Relaxed structures: F-43m CdTe(110) on I4/mmm Ba2ZnN2(110)

4 cells of CdTe(110) on 3 of Ba2ZnN2(110), with [1-11] along [3-3-1]; the film is strained by −1.1% and −4.7% in the plane and +2.7% along its normal. The learned potential PET-MAD placed the film on the substrate, for up to three pairs of terminations. DFT then relaxed up to 6 Å on each side of the interface, with the rest of the substrate held and the rest of the film rigid, and the same atoms of each slab alone.

The interface (48 Ba, 40 Cd, 48 N, 40 Te and 24 Zn atoms), relaxed in r2SCAN+rVV10:
200
Lattice="-8.7945 -6.4571 0 8.7945 -6.4571 0 0 0 60.48" pbc="T T F"
Ba 0 -10.822 7.884
Ba -2.93 -8.548 7.884
Ba 2.933 -8.548 7.884
Zn -5.873 -6.461 7.912
Zn -0.01 -6.461 7.912
Zn 5.853 -6.461 7.912
Ba -2.931 -4.365 7.884
Ba 2.932 -4.365 7.884
Ba 0.001 -2.091 7.884
N -5.887 -8.277 8.028
N -0.024 -8.277 8.028
N 5.839 -8.277 8.028
N -5.868 -4.646 8.024
N -0.005 -4.646 8.024
N 5.858 -4.646 8.024
N -0.006 -11.095 10.701
N -2.942 -8.276 10.702
N 2.921 -8.276 10.702
Zn -2.937 -6.457 10.708
Zn 2.926 -6.457 10.708
Zn 8.789 -6.457 10.708
N -2.938 -4.638 10.701
N 2.925 -4.638 10.701
N -0.011 -1.819 10.702
Ba -5.866 -8.456 10.798
Ba -0.003 -8.456 10.798
Ba 5.86 -8.456 10.798
Ba -5.864 -4.455 10.796
Ba -0.001 -4.455 10.796
Ba 5.862 -4.455 10.796
Ba 0 -10.908 13.715
Ba -2.931 -8.463 13.715
Ba 2.932 -8.463 13.715
N -5.863 -8.281 13.715
N 0 -8.281 13.715
N 5.863 -8.281 13.715
Zn -5.863 -6.457 13.715
Zn 0 -6.457 13.715
Zn 5.863 -6.457 13.715
N -5.863 -4.633 13.715
N 0 -4.633 13.715
N 5.863 -4.633 13.715
Ba -2.931 -4.451 13.715
Ba 2.932 -4.451 13.715
Ba 0 -2.006 13.715
N 0 -11.09 16.646
Ba -5.863 -8.463 16.646
Ba 0 -8.463 16.646
Ba 5.863 -8.463 16.646
N -2.931 -8.281 16.646
N 2.932 -8.281 16.646
Zn -2.932 -6.457 16.646
Zn 2.932 -6.457 16.646
N -2.931 -4.633 16.646
N 2.932 -4.633 16.646
Ba -5.863 -4.451 16.646
Ba 0 -4.451 16.646
Ba 5.863 -4.451 16.646
N 0 -1.824 16.646
Zn 0 0 16.646
Ba 0 -10.908 19.578
Ba -2.931 -8.463 19.578
Ba 2.932 -8.463 19.578
N -5.863 -8.281 19.578
N 0 -8.281 19.578
N 5.863 -8.281 19.578
Zn -5.863 -6.457 19.578
Zn 0 -6.457 19.578
Zn 5.863 -6.457 19.578
N -5.863 -4.633 19.578
N 0 -4.633 19.578
N 5.863 -4.633 19.578
Ba -2.931 -4.451 19.578
Ba 2.932 -4.451 19.578
Ba 0 -2.006 19.578
N 0 -11.09 22.51
Ba -5.863 -8.463 22.51
Ba 0 -8.463 22.51
Ba 5.863 -8.463 22.51
N -2.931 -8.281 22.51
N 2.932 -8.281 22.51
Zn -2.932 -6.457 22.51
Zn 2.932 -6.457 22.51
N -2.931 -4.633 22.51
N 2.932 -4.633 22.51
Ba -5.863 -4.451 22.51
Ba 0 -4.451 22.51
Ba 5.863 -4.451 22.51
N 0 -1.824 22.51
Zn 0 0 22.51
Ba 2.949 -8.492 25.339
Ba -0.01 -2.034 25.339
Ba -2.927 -8.539 25.439
N -5.845 -8.368 25.396
N -0.011 -8.368 25.397
N 5.867 -8.344 25.415
Ba 0.013 -10.952 25.514
Zn -5.852 -6.545 25.464
Zn -0.003 -6.544 25.465
N -5.858 -4.732 25.548
N 0.004 -4.731 25.548
Ba -2.927 -4.491 25.471
Ba 2.926 -4.495 25.513
Zn 5.867 -6.523 25.584
N 5.868 -4.724 25.835
N 2.902 -8.081 27.891
N 0.043 -1.623 27.89
N -2.924 -8.24 28.061
Ba 3.045 -10.649 28.334
Ba -5.911 -8.364 28.339
Ba 0.06 -8.364 28.34
Zn -2.925 -6.447 28.346
Ba -0.101 -4.19 28.335
Zn 0.088 -12.791 28.351
Ba 5.868 -8.312 28.407
Zn 2.858 -6.334 28.351
N -2.925 -4.561 28.488
N 0.234 -10.957 28.68
Ba -2.925 -10.689 28.668
N 2.712 -4.5 28.679
Cd -2.924 -4.923 30.76
Cd 0.778 -11.352 30.852
Cd 2.17 -4.892 30.851
Te -5.388 -6.349 31.107
Te -0.458 -6.346 31.107
Te 3.827 -7.142 31.175
Te -0.882 -0.685 31.175
Cd 5.87 -5.737 32.35
Te 1.314 -10.014 33.336
Cd -5.234 -8.01 33.333
Cd -0.605 -8.01 33.333
Te 1.639 -3.556 33.337
Te -2.921 -3.641 33.367
Te -2.92 -9.695 33.466
Cd 3.63 -8.473 33.625
Cd -0.677 -2.015 33.624
Cd 1.476 -11.43 35.794
Te -5.119 -6.689 35.794
Te -0.722 -6.689 35.794
Te 3.676 -6.689 35.794
Te 8.073 -6.689 35.794
Cd -2.921 -4.973 35.794
Cd 1.476 -4.973 35.794
Cd 5.874 -4.973 35.794
Te -2.92 -9.917 38.164
Te 1.477 -9.917 38.164
Cd -5.12 -8.201 38.164
Cd -0.722 -8.201 38.164
Cd 3.675 -8.201 38.164
Te -2.92 -3.46 38.164
Te 1.477 -3.46 38.164
Cd -0.722 -1.744 38.164
Cd 1.476 -11.43 40.535
Te -5.119 -6.689 40.534
Te -0.722 -6.689 40.534
Te 3.676 -6.689 40.534
Te 8.073 -6.689 40.534
Cd -2.921 -4.973 40.535
Cd 1.476 -4.973 40.535
Cd 5.874 -4.973 40.535
Te -2.92 -9.917 42.904
Te 1.477 -9.917 42.904
Cd -5.12 -8.201 42.905
Cd -0.722 -8.201 42.905
Cd 3.675 -8.201 42.905
Te -2.92 -3.46 42.904
Te 1.477 -3.46 42.904
Cd -0.722 -1.744 42.905
Cd 1.476 -11.43 45.275
Te -5.119 -6.689 45.275
Te -0.722 -6.689 45.275
Te 3.676 -6.689 45.275
Te 8.073 -6.689 45.275
Cd -2.921 -4.973 45.275
Cd 1.476 -4.973 45.275
Cd 5.874 -4.973 45.275
Te -2.92 -9.917 47.645
Te 1.477 -9.917 47.645
Cd -5.12 -8.201 47.645
Cd -0.722 -8.201 47.645
Cd 3.675 -8.201 47.645
Te -2.92 -3.46 47.645
Te 1.477 -3.46 47.645
Cd -0.722 -1.744 47.645
Te -5.121 -6.618 49.942
Te -0.723 -6.618 49.942
Te 3.674 -6.618 49.942
Te 8.071 -6.618 49.942
Cd 1.476 -11.332 50.113
Cd -2.921 -4.875 50.113
Cd 1.476 -4.875 50.113
Cd 5.873 -4.875 50.113
Cd -5.118 -8.682 51.757
Cd -0.721 -8.682 51.757
Cd 3.676 -8.682 51.757
Cd -0.721 -2.225 51.757
Te -2.919 -10.089 52.616
Te 1.478 -10.089 52.616
Te -2.919 -3.632 52.616
Te 1.478 -3.632 52.616

The strained slab of F-43m CdTe(110) alone (40 Cd and 40 Te atoms), relaxed in r2SCAN+rVV10:
80
Lattice="-8.7945 -6.4571 0 8.7945 -6.4571 0 0 0 35.84" pbc="T T F"
Te -5.113 -6.864 7.024
Te -0.715 -6.864 7.024
Te 3.681 -6.863 7.022
Te 8.079 -6.863 7.022
Cd -7.311 -5.455 7.884
Cd -2.914 -5.459 7.883
Cd 1.483 -5.455 7.884
Cd 5.88 -5.456 7.884
Cd -5.115 -8.109 9.526
Cd -0.716 -8.109 9.526
Cd 3.68 -8.108 9.525
Cd -0.717 -1.65 9.525
Te -2.916 -9.852 9.697
Te 1.482 -9.853 9.697
Te -2.916 -3.395 9.698
Te 1.481 -3.396 9.697
Cd 1.482 -11.438 11.996
Te -5.113 -6.697 11.996
Te -0.716 -6.697 11.996
Te 3.682 -6.697 11.996
Te 8.079 -6.697 11.996
Cd -2.915 -4.981 11.996
Cd 1.482 -4.981 11.996
Cd 5.88 -4.981 11.996
Te -2.914 -9.926 14.366
Te 1.483 -9.926 14.366
Cd -5.114 -8.21 14.366
Cd -0.716 -8.21 14.366
Cd 3.681 -8.21 14.366
Te -2.914 -3.469 14.366
Te 1.483 -3.469 14.366
Cd -0.716 -1.752 14.366
Cd 1.482 -11.438 16.737
Te -5.113 -6.697 16.736
Te -0.716 -6.697 16.736
Te 3.682 -6.697 16.736
Te 8.079 -6.697 16.736
Cd -2.915 -4.981 16.737
Cd 1.482 -4.981 16.737
Cd 5.88 -4.981 16.737
Te -2.914 -9.926 19.106
Te 1.483 -9.926 19.106
Cd -5.114 -8.21 19.107
Cd -0.716 -8.21 19.107
Cd 3.681 -8.21 19.107
Te -2.914 -3.469 19.106
Te 1.483 -3.469 19.106
Cd -0.716 -1.752 19.107
Cd 1.482 -11.438 21.477
Te -5.113 -6.697 21.477
Te -0.716 -6.697 21.477
Te 3.682 -6.697 21.477
Te 8.079 -6.697 21.477
Cd -2.915 -4.981 21.477
Cd 1.482 -4.981 21.477
Cd 5.88 -4.981 21.477
Te -2.914 -9.926 23.847
Te 1.483 -9.926 23.847
Cd -5.114 -8.21 23.847
Cd -0.716 -8.21 23.847
Cd 3.681 -8.21 23.847
Te -2.914 -3.469 23.847
Te 1.483 -3.469 23.847
Cd -0.716 -1.752 23.847
Te -5.115 -6.627 26.144
Te -0.717 -6.627 26.144
Te 3.68 -6.627 26.144
Te 8.077 -6.627 26.144
Cd 1.482 -11.341 26.315
Cd -2.915 -4.884 26.315
Cd 1.482 -4.884 26.315
Cd 5.879 -4.884 26.315
Cd -5.112 -8.691 27.959
Cd -0.715 -8.691 27.959
Cd 3.682 -8.691 27.959
Cd -0.715 -2.233 27.959
Te -2.913 -10.098 28.818
Te 1.484 -10.098 28.818
Te -2.913 -3.64 28.818
Te 1.484 -3.64 28.818
